Relaxed crystal structures

MgGeN2 (Pmc21), relaxed in r2SCAN+rVV10:
{"group": "Pmc2_1", "cell": {"a": 3.129, "b": 5.76, "c": 5.162}, "sites": [["Mg", "2a", 0, 0.3328, 0.998], ["Ge", "2b", 0.5, 0.8449, 0.0058], ["N", "2a", 0, 0.3169, 0.404], ["N", "2b", 0.5, 0.8602, 0.3649]]}

MgSnN2 (Pmc21), relaxed in r2SCAN+rVV10:
{"group": "Pmc2_1", "cell": {"a": 3.389, "b": 5.955, "c": 5.463}, "sites": [["Mg", "2a", 0, 0.3341, 0.998], ["Sn", "2b", 0.5, 0.8338, 0.0015], ["N", "2a", 0, 0.3333, 0.3817], ["N", "2b", 0.5, 0.8372, 0.3808]]}
